Relaxed structures from a DFT study of antisite disorder in Al3Zr (Pm-3m); long-range order parameter 0.74, where 1 is ordered and 0 random

They can include metastable forms, forms that only their symmetry keeps from distorting, and reference structures, such as a clean host or a free molecule. Many lattices were held, and may come from another functional. Learned potentials proposed many of the starting structures, and made any amorphous part.

A periodic cell (156 Al and 52 Zr atoms), relaxed in PBEsol with the lattice free:
208
Lattice="0.0057 -12.328 -8.1873 -0.017 -8.2298 12.2975 -16.443 -0.0052 0.0193" pbc="T T T"
Zr -8.228 -10.387 -6.292
Al -14.428 -12.335 -6.072
Al -10.306 -12.325 -6.14
Al -6.153 -12.337 -6.138
Al -1.99 -12.34 -6.127
Al -12.365 -10.321 -6.113
Al -4.124 -10.295 -6.145
Al -16.423 -10.269 -6.044
Al -6.193 -10.338 -4.151
Zr -12.268 -8.262 -4.155
Al -6.197 -14.397 -4.093
Al -2.029 -14.423 -4.064
Al -10.244 -14.348 -4.098
Zr -12.414 -12.396 -4.074
Zr -4.014 -12.443 -4.138
Al -8.213 -12.31 -4.132
Al -10.247 -10.397 -4.117
Al -1.992 -10.292 -4.083
Zr -8.291 -8.287 -4.116
Zr -4.074 -8.202 -4.137
Al -14.397 -6.183 -4.053
Al -2.016 -6.167 -4.07
Al -14.376 -14.46 -4.033
Zr -16.406 -12.453 -4.019
Al -14.431 -10.274 -4.043
Al -16.428 -8.24 -3.996
Al -8.213 -14.351 -2.089
Al -4.112 -14.409 -2.054
Al -10.258 -12.341 -2.085
Al -6.194 -12.349 -2.097
Zr -4.13 -10.288 -2.091
Al -6.155 -8.184 -2.084
Al -4.151 -6.113 -2.06
Al -2.084 -4.108 -2.072
Al -16.425 -14.45 -1.981
Al -12.3 -14.476 -1.984
Al -14.371 -12.38 -2.001
Al -2.04 -12.313 -2.019
Al -8.202 -10.353 -2.05
Al -16.43 -10.276 -2.023
Al -12.336 -10.301 -2.011
Al -10.3 -8.256 -2.021
Zr -14.37 -8.222 -2.013
Al -2.066 -8.231 -2.016
Al -16.422 -6.181 -2.048
Al -12.321 -6.172 -2.006
Zr -8.222 -6.154 -2.046
Al -14.402 -4.137 -2.019
Al -10.305 -4.098 -2.003
Al -6.148 -4.074 -2.036
Al -8.245 -12.365 -0.099
Al -12.216 -16.539 0.042
Zr -4.116 -16.469 -0.015
Zr -0.019 -16.472 0.009
Zr -8.12 -16.393 0.034
Al -14.33 -14.504 0.015
Al -10.222 -14.417 0.019
Al -6.213 -14.373 0.007
Al -2.05 -14.416 0.046
Zr -16.376 -12.396 -0.001
Zr -12.341 -12.415 0.025
Zr -4.147 -12.422 0.007
Al -14.363 -10.26 0.017
Al -10.307 -10.292 -0.032
Al -6.16 -10.297 -0.017
Al -2.089 -10.319 0.008
Al -12.326 -8.231 -0.023
Al -14.359 -6.167 0.018
Al -10.304 -6.153 0.01
Al -6.181 -6.111 -0.002
Al -2.068 -6.134 -0.004
Zr -0.028 -4.084 0.003
Zr -12.343 -4.016 0.023
Al -14.429 -2.087 0.029
Al -2.044 -2.07 -0.019
Al -10.295 -1.971 0.03
Al -6.153 -2.019 0.01
Zr -16.393 -0.093 0.02
Zr -4.064 -0.088 0.018
Al -8.225 -0.044 -0.02
Zr -8.198 -8.25 0.052
Zr -0.088 -8.193 0.072
Zr -4.115 -8.141 0.088
Zr -4.076 -4.078 0.052
Zr -8.234 -4.016 0.072
Zr -12.486 -0.042 0.055
Al -8.234 -10.305 1.938
Al -14.337 -16.485 2.017
Al -12.306 -14.484 2.032
Al -14.375 -12.367 2.045
Al -10.238 -12.351 1.989
Al -6.222 -12.322 2.002
Al -12.334 -10.278 1.968
Al -4.095 -10.308 2.036
Al -0.021 -10.314 2.038
Al -14.393 -8.228 2.029
Al -10.314 -8.203 1.973
Al -12.316 -6.172 2.017
Al -12.335 -18.501 2.074
Al -4.072 -18.494 2.117
Al -0.055 -18.501 2.074
Al -10.297 -16.453 2.093
Al -6.173 -16.452 2.109
Al -2.057 -16.457 2.088
Al -16.438 -14.407 2.063
Al -8.236 -14.389 2.073
Al -4.117 -14.395 2.058
Zr -2.056 -12.361 2.096
Al -6.168 -8.213 2.054
Al -2.074 -8.237 2.069
Al -16.424 -6.159 2.096
Al -8.227 -6.105 2.09
Al -4.146 -6.148 2.077
Al -14.387 -4.154 2.068
Al -10.246 -4.123 2.078
Al -6.206 -4.115 2.12
Al -2.055 -4.127 2.056
Al -16.441 -2.091 2.08
Al -4.093 -2.077 2.076
Al -12.359 -2.04 2.076
Al -8.235 -1.983 2.112
Al -8.192 -18.516 2.193
Zr -12.404 -12.345 4.047
Zr -8.201 -12.239 4.007
Al -10.28 -10.267 4.03
Zr -8.21 -8.236 4.023
Al -10.383 -18.552 4.126
Al -14.446 -18.502 4.133
Al -6.133 -18.523 4.102
Al -8.255 -16.453 4.145
Zr -16.357 -16.375 4.135
Zr -4.137 -16.381 4.124
Al -14.372 -14.415 4.108
Al -10.264 -14.403 4.149
Al -2.046 -14.374 4.127
Al -14.393 -10.261 4.107
Al -6.163 -10.25 4.1
Al -2.081 -10.303 4.116
Zr -12.28 -8.305 4.066
Zr -0.077 -8.27 4.125
Zr -4.14 -8.209 4.1
Zr -14.337 -6.19 4.113
Al -2.073 -6.18 4.116
Al -10.249 -6.147 4.078
Al -6.227 -6.117 4.105
Zr -12.264 -4.056 4.054
Zr -4.089 -4.125 4.111
Zr -0.069 -4.08 4.105
Zr -2.018 -18.472 4.189
Zr -12.428 -16.458 4.176
Al -6.237 -14.414 4.159
Zr -16.36 -12.345 4.177
Zr -4.174 -12.325 4.159
Al -8.281 -4.044 4.16
Al -10.288 -16.481 6.105
Al -6.237 -16.499 6.145
Zr -10.283 -12.221 6.128
Al -12.384 -10.275 6.148
Al -14.4 -8.218 6.139
Al -8.229 -6.159 6.13
Al -4.146 -6.165 6.135
Al -6.204 -4.121 6.102
Al -1.984 -16.411 6.206
Al -12.299 -14.356 6.178
Al -4.052 -14.359 6.195
Al -8.292 -14.32 6.182
Al -14.392 -12.345 6.182
Al -2.087 -12.32 6.18
Al -6.2 -12.231 6.169
Al -4.134 -10.278 6.186
Al -0.036 -10.281 6.156
Al -8.212 -10.185 6.152
Al -10.239 -8.218 6.165
Al -6.231 -8.181 6.152
Al -2.102 -8.226 6.156
Al -16.428 -6.177 6.163
Al -12.277 -6.166 6.181
Al -14.327 -4.17 6.197
Al -10.263 -4.169 6.195
Al -2.061 -4.155 6.172
Al -14.431 -16.458 6.268
Al -16.43 -14.407 6.259
Zr -6.142 -14.294 8.144
Al -10.284 -14.339 8.167
Zr -16.451 -12.279 8.216
Al -4.123 -12.339 8.209
Zr -8.298 -12.155 8.249
Al -14.434 -10.264 8.214
Al -6.159 -10.253 8.217
Al -2.138 -10.304 8.212
Zr -12.462 -8.286 8.237
Zr -0.042 -8.251 8.19
Zr -4.137 -8.171 8.179
Al -14.395 -6.171 8.206
Al -6.228 -6.176 8.21
Al -2.065 -6.171 8.209
Zr -12.413 -12.274 8.256
Al -10.335 -10.18 8.256
Al -8.173 -8.283 8.297
Zr -10.174 -6.258 8.285
Al -4.138 -10.299 10.22
Al -0.061 -10.293 10.237
Al -12.365 -10.257 10.284
Al -8.242 -10.175 10.345
Al -14.441 -8.202 10.257
Al -10.34 -8.224 10.345
Al -6.179 -8.182 10.297
Al -2.076 -8.191 10.266

A periodic cell (156 Al and 52 Zr atoms), relaxed in PBEsol with the lattice free:
208
Lattice="-12.2836 -8.1851 -4.0831 -8.222 4.0893 12.3545 -4.1011 12.3295 -8.2504" pbc="T T T"
Al -14.314 4.096 -10.291
Al -12.242 6.192 -10.242
Al -10.195 8.244 -10.229
Zr -16.321 4.12 -8.286
Al -6.196 10.222 -8.284
Al -14.331 2.077 -8.156
Zr -12.298 4.163 -8.204
Al -14.318 6.136 -8.185
Al -10.202 6.239 -8.217
Zr -12.336 8.23 -8.215
Al -8.144 8.199 -8.201
Zr -4.177 12.289 -8.182
Al -10.199 4.069 -6.181
Al -16.359 6.146 -6.156
Al -12.268 6.199 -6.16
Al -8.201 6.216 -6.188
Al -10.215 8.233 -6.198
Al -6.209 8.213 -6.197
Al -8.25 10.22 -6.243
Al -4.14 10.223 -6.192
Al -6.184 12.312 -6.183
Zr -12.244 -2.064 -6.144
Al -14.351 0.018 -6.108
Al -10.208 0.022 -6.13
Al -12.26 2.049 -6.149
Al -16.468 2.106 -6.127
Al -14.336 4.085 -6.125
Zr -18.594 4.227 -6.097
Al -14.387 8.231 -6.148
Zr -8.312 12.435 -4.257
Zr -4.157 4.13 -4.203
Zr -4.045 8.189 -4.173
Al -10.201 10.255 -4.164
Al -14.316 -2.024 -4.084
Al -10.192 -2.013 -4.075
Al -8.224 0.035 -4.14
Al -10.21 2.049 -4.09
Al -6.187 2.028 -4.119
Al -18.503 2.121 -4.088
Zr -14.318 2.057 -4.056
Zr -12.216 4.196 -4.09
Zr -8.197 4.166 -4.086
Al -14.31 6.175 -4.093
Al -10.221 6.226 -4.105
Al -6.176 6.243 -4.117
Zr -12.32 8.217 -4.136
Al -8.283 8.161 -4.142
Zr -6.331 10.168 -4.123
Zr -16.473 -0.029 -4.026
Zr -12.26 -0.002 -4.037
Zr -16.367 4.168 -4.007
Al -18.493 6.171 -4.022
Zr -16.315 8.205 -3.984
Zr -12.23 -4.115 -3.93
Al -8.176 -2.002 -2.084
Al -6.206 0.009 -2.12
Al -8.197 2.025 -2.066
Al -4.098 2.089 -2.081
Al -6.151 4.08 -2.054
Zr -1.989 4.138 -2.094
Al -8.199 6.219 -2.061
Al -4.112 6.168 -2.086
Al -6.208 8.211 -2.062
Al -16.41 10.348 -2.083
Al -12.291 -6.178 -2.034
Al -14.338 -4.058 -1.986
Al -10.193 -4.102 -2.03
Al -16.376 -2.011 -1.994
Al -14.323 0.015 -1.96
Al -10.23 0.019 -2.017
Al -18.467 0.061 -2.013
Al -12.285 2.036 -1.988
Al -16.399 2.074 -2.025
Al -18.502 4.122 -2.028
Al -14.303 4.105 -2.033
Al -10.241 4.122 -2.042
Al -20.488 6.183 -2.021
Al -16.377 6.184 -2.001
Al -12.284 6.189 -2.043
Al -10.214 8.238 -2.028
Al -18.456 8.254 -2.044
Al -14.305 8.315 -2.017
Al -8.253 10.241 -1.978
Zr -12.168 10.439 -1.979
Al -10.161 12.43 -2.004
Al -12.31 -1.964 -1.942
Zr -12.189 -4.121 -0.065
Zr -4.054 -0.035 -0.053
Al -14.341 -6.148 -0.008
Zr -16.467 -4.055 -0.011
Al -6.102 -2.1 -0.004
Al -10.276 -2.011 0.049
Zr -16.46 0.023 0.027
Al -14.31 2.031 0.034
Al -10.287 2.024 0.016
Zr -6.18 2.035 -0.028
Al -18.46 2.134 0.026
Al -2.047 2.07 -0.043
Al -20.499 4.112 -0.049
Zr -16.344 4.135 -0.009
Zr -12.285 4.16 0.024
Zr -8.283 4.191 0.014
Zr -4.092 4.173 0.04
Al -22.52 6.147 0.012
Al -18.467 6.141 0.024
Al -14.359 6.185 0.03
Al -10.259 6.178 0.016
Al -6.169 6.157 -0.019
Zr -12.305 8.147 0.043
Zr -16.413 8.236 -0.014
Al -18.422 10.3 0.019
Al -14.325 10.349 -0.03
Al -10.277 14.375 -0.019
Al -14.311 -2.009 0.081
Zr -8.252 -0.066 0.059
Al -12.3 0.018 0.108
Zr -8.195 8.122 0.091
Zr -20.417 8.293 0.079
Al -10.199 10.249 0.065
Al -12.226 12.337 0.079
Al -8.229 12.348 0.083
Al -6.136 -0.024 1.991
Al -20.518 2.125 1.973
Al -8.219 2.071 2.028
Al -4.077 2.081 1.993
Al -22.526 4.124 1.982
Al -18.427 4.107 2.027
Al -6.181 4.109 2.031
Al -20.474 6.12 2.042
Al -14.393 12.328 2.041
Al -12.345 14.332 1.989
Zr -14.295 -4.186 2.087
Al -8.2 -2.074 2.075
Al -16.359 -2.026 2.076
Al -12.306 -2.041 2.102
Al -18.433 0.027 2.058
Al -14.331 0.032 2.087
Al -10.336 -0.002 2.077
Al -12.333 2.025 2.078
Al -16.402 2.109 2.1
Al -14.37 4.112 2.116
Al -10.291 4.102 2.079
Al -16.381 6.122 2.085
Al -12.31 6.206 2.122
Al -8.226 6.151 2.097
Al -18.431 8.188 2.092
Al -14.342 8.236 2.084
Al -10.289 8.215 2.11
Al -12.315 10.246 2.06
Al -16.418 10.327 2.084
Al -8.212 10.293 2.053
Al -10.224 12.33 2.053
Zr -20.447 -0.004 3.973
Zr -8.166 0.054 4.01
Zr -16.412 -4.004 4.142
Al -14.308 -2.009 4.12
Zr -16.463 0.012 4.119
Al -12.298 -0.019 4.066
Al -14.347 2.043 4.128
Al -10.308 2.001 4.102
Al -6.188 2.086 4.079
Al -18.436 2.164 4.099
Zr -20.603 4.094 4.086
Zr -12.28 4.119 4.122
Zr -8.24 4.114 4.121
Zr -18.355 6.024 4.134
Al -6.177 6.141 4.119
Al -14.365 6.183 4.131
Al -10.316 6.207 4.109
Zr -8.168 8.179 4.107
Zr -16.395 8.263 4.103
Al -12.359 8.266 4.111
Al -14.376 10.273 4.117
Al -10.252 10.268 4.063
Zr -12.331 12.305 4.102
Al -18.481 -2.061 4.16
Al -10.244 -1.993 4.189
Al -16.334 4.07 4.226
Al -14.35 0.004 6.124
Al -12.333 1.992 6.122
Al -10.295 4.093 6.14
Al -12.328 6.168 6.131
Al -8.242 6.157 6.128
Al -14.377 8.204 6.144
Al -10.319 8.225 6.078
Al -12.325 10.247 6.107
Zr -18.491 -4.147 6.216
Al -20.488 -2.039 6.199
Al -16.435 -2.033 6.204
Al -18.466 -0.038 6.22
Al -10.275 -0.005 6.169
Al -8.23 1.956 6.179
Al -16.416 2.074 6.219
Al -4.206 2.086 6.203
Al -14.392 4.095 6.205
Al -6.196 4.103 6.17
Al -16.391 6.124 6.213
Zr -8.323 4.097 8.105
Al -18.458 -2.084 8.234
Zr -12.386 0.009 8.241
Al -10.269 1.958 8.208
Al -14.4 2.088 8.234
Zr -12.288 4.076 8.206
Al -10.304 6.187 8.201
Al -10.274 10.247 8.203
Zr -16.377 -0.037 8.291
Al -12.339 2.001 10.299
Al -10.26 4.1 10.259

A periodic cell (156 Al and 52 Zr atoms), relaxed in PBEsol with the lattice free:
208
Lattice="-4.1131 12.2889 -0.0057 -0.0138 0.003 -16.4336 -16.4462 -4.0943 -0.013" pbc="T T T"
Al -10.314 -2.066 -16.432
Al -18.486 2.044 -16.428
Al -14.443 2.094 -16.439
Al -16.462 4.102 -16.419
Zr -12.37 4.097 -16.425
Al -8.281 4.173 -16.386
Al -18.478 6.11 -16.44
Al -14.46 6.122 -16.423
Zr -12.403 8.131 -16.423
Al -8.261 8.112 -16.423
Al -6.232 10.224 -16.425
Al -8.239 2.1 -14.453
Al -16.468 -2.031 -14.381
Al -6.225 -0.055 -14.44
Al -14.381 -0.002 -14.424
Al -10.28 0.03 -14.369
Al -2.06 0.012 -14.378
Al -16.471 2.051 -14.442
Al -12.358 2.089 -14.432
Al -4.11 2.105 -14.363
Al -18.501 4.038 -14.415
Al -14.487 4.086 -14.434
Al -10.291 4.108 -14.387
Al -6.243 4.091 -14.439
Al -2.046 4.103 -14.353
Zr -4.174 6.016 -14.366
Al -16.471 6.111 -14.386
Al -12.405 6.132 -14.385
Al -8.242 6.142 -14.392
Al -18.463 8.179 -14.415
Al -10.284 8.164 -14.403
Al -6.17 8.162 -14.378
Al -12.333 10.232 -14.383
Al -8.243 10.189 -14.405
Al -4.112 10.231 -14.394
Zr -12.311 -2.078 -14.281
Zr -14.493 8.238 -14.247
Al -8.177 0.096 -12.48
Zr -16.394 -4.077 -12.359
Zr -4.196 -0.016 -12.389
Zr -12.43 0.148 -12.353
Al -14.44 2.084 -12.354
Al -6.256 2.068 -12.434
Al -10.278 2.163 -12.418
Zr -12.466 4.116 -12.371
Al -8.227 4.101 -12.439
Al -4.212 4.109 -12.354
Al -18.452 6.144 -12.361
Zr -6.189 10.247 -12.362
Al -14.374 -2.073 -12.315
Al -10.184 -1.967 -12.293
Zr -16.38 0.012 -12.326
Al -2.097 2.097 -12.305
Zr -16.466 4.028 -12.298
Al -10.278 6.018 -12.334
Al -2.089 6.063 -12.34
Al -14.5 6.155 -12.311
Al -6.202 6.154 -12.346
Zr -12.264 8.098 -12.266
Al -16.526 8.168 -12.279
Zr -8.318 8.196 -12.302
Zr -4.036 8.197 -12.27
Al -10.37 10.246 -12.32
Al -12.252 -1.985 -10.353
Zr -10.077 0.145 -10.404
Zr -4.264 2.147 -10.385
Zr -8.216 6.009 -10.372
Al -16.466 -2.046 -10.296
Al -14.399 0.006 -10.276
Al -6.27 -0.019 -10.293
Al -2.117 0.048 -10.312
Al -16.502 2.011 -10.28
Al -12.328 2.067 -10.272
Al -8.157 2.244 -10.276
Al -18.496 4.104 -10.269
Al -14.446 4.102 -10.288
Al -10.321 4.079 -10.302
Al -2.1 4.069 -10.313
Al -6.177 4.164 -10.277
Al -12.362 6.116 -10.277
Al -4.105 6.119 -10.252
Al -16.46 6.152 -10.31
Al -18.48 8.2 -10.313
Al -14.397 8.198 -10.338
Al -6.208 8.172 -10.296
Al -12.326 10.238 -10.305
Al -8.225 10.251 -10.275
Al -4.13 10.257 -10.293
Al -10.293 8.143 -10.239
Al -10.268 -2.021 -8.276
Al -2.093 2.052 -8.299
Al -18.478 6.168 -8.255
Zr -16.437 8.208 -8.277
Al -6.169 10.251 -8.274
Al -14.374 -2.068 -8.228
Zr -16.399 -0.002 -8.226
Zr -12.4 -0.046 -8.197
Zr -4.155 -0.031 -8.172
Al -18.499 2.026 -8.219
Al -14.39 2.052 -8.223
Zr -10.286 2.077 -8.206
Al -6.157 2.076 -8.159
Zr -16.471 4.059 -8.227
Zr -12.479 4.161 -8.237
Al -10.306 6.099 -8.244
Al -14.433 6.166 -8.235
Al -6.179 6.176 -8.241
Zr -20.539 8.196 -8.247
Zr -12.352 8.167 -8.238
Zr -8.259 8.203 -8.161
Zr -4.07 8.219 -8.195
Al -10.303 10.208 -8.228
Zr -8.147 -0.076 -8.08
Zr -4.109 4.156 -8.128
Zr -8.171 4.166 -8.045
Al -16.462 -2.06 -6.166
Al -14.359 -0.014 -6.16
Al -2.051 0.038 -6.176
Al -16.451 2.048 -6.183
Al -18.502 4.112 -6.176
Al -4.097 6.163 -6.161
Al -6.147 8.195 -6.185
Al -8.217 10.233 -6.184
Al -4.101 10.247 -6.182
Al -12.289 -2.109 -6.131
Al -10.292 0.002 -6.127
Al -6.172 0.001 -6.124
Al -12.345 2.098 -6.121
Al -8.228 2.06 -6.136
Al -4.075 2.051 -6.126
Al -14.379 4.111 -6.109
Al -10.371 4.117 -6.113
Al -6.137 4.11 -6.124
Al -2.028 4.061 -6.15
Al -16.446 6.196 -6.141
Al -12.363 6.165 -6.112
Al -8.239 6.177 -6.116
Al -18.436 8.197 -6.15
Al -14.395 8.192 -6.142
Al -10.357 8.167 -6.105
Al -12.366 10.153 -6.08
Zr -16.495 4.063 -4.156
Zr -8.17 8.197 -4.17
Al -14.339 -2.118 -4.14
Al -10.242 -2.088 -4.113
Zr -4.161 -0.058 -4.124
Zr -12.348 -0.012 -4.095
Zr -8.206 0.037 -4.086
Zr -16.359 0.075 -4.122
Al -18.496 2.047 -4.118
Al -14.331 2.117 -4.118
Al -10.332 2.116 -4.114
Al -6.158 2.056 -4.085
Zr -2.031 2.054 -4.108
Zr -8.182 4.105 -4.14
Al -12.343 4.175 -4.068
Zr -4.167 4.177 -4.079
Al -14.384 6.147 -4.125
Al -18.455 6.182 -4.147
Al -10.311 6.161 -4.091
Al -6.172 6.161 -4.079
Zr -20.528 8.117 -4.131
Al -16.356 8.176 -4.101
Al -12.366 8.152 -4.088
Zr -4.113 8.188 -4.13
Al -10.328 10.171 -4.082
Al -6.176 10.233 -4.111
Al -16.427 -2.07 -2.108
Al -12.312 -2.077 -2.123
Al -14.366 -0.008 -2.067
Al -10.284 0.008 -2.097
Al -2.052 -0.003 -2.072
Al -4.107 2.04 -2.102
Al -12.327 2.113 -2.107
Al -14.413 4.103 -2.064
Al -10.266 4.118 -2.054
Al -2.009 4.101 -2.079
Al -16.446 6.106 -2.09
Al -12.334 6.129 -2.096
Al -18.46 8.198 -2.131
Al -14.373 8.192 -2.129
Al -10.279 8.151 -2.085
Al -12.339 10.189 -2.092
Al -4.121 10.228 -2.06
Al -6.166 -0.01 -2.034
Al -16.457 2.101 -2.007
Al -8.232 2.143 -2.015
Al -18.462 4.083 -2.042
Al -6.247 4.134 -1.997
Al -8.235 6.137 -2.025
Al -4.112 6.171 -2.015
Al -6.204 8.192 -2.037
Al -8.202 10.175 -2.042
Zr -8.266 0.024 -0.082
Zr -12.324 0.05 -0.08
Zr -4.083 4 -0.098
Zr -16.496 8.17 -0.118
Zr -4.096 8.257 -0.068
Zr -16.444 -4.086 -0.022
Al -14.351 -2.057 -0.011
Zr -16.399 -0.05 -0.043
Zr -4.068 0.073 -0.019
Al -2.027 2.034 -0.026
Al -10.243 2.114 -0.032
Al -6.24 2.092 -0.03
Al -10.265 6.133 -0.027
Al -6.205 6.167 -0.01
Zr -10.197 10.141 -0.023
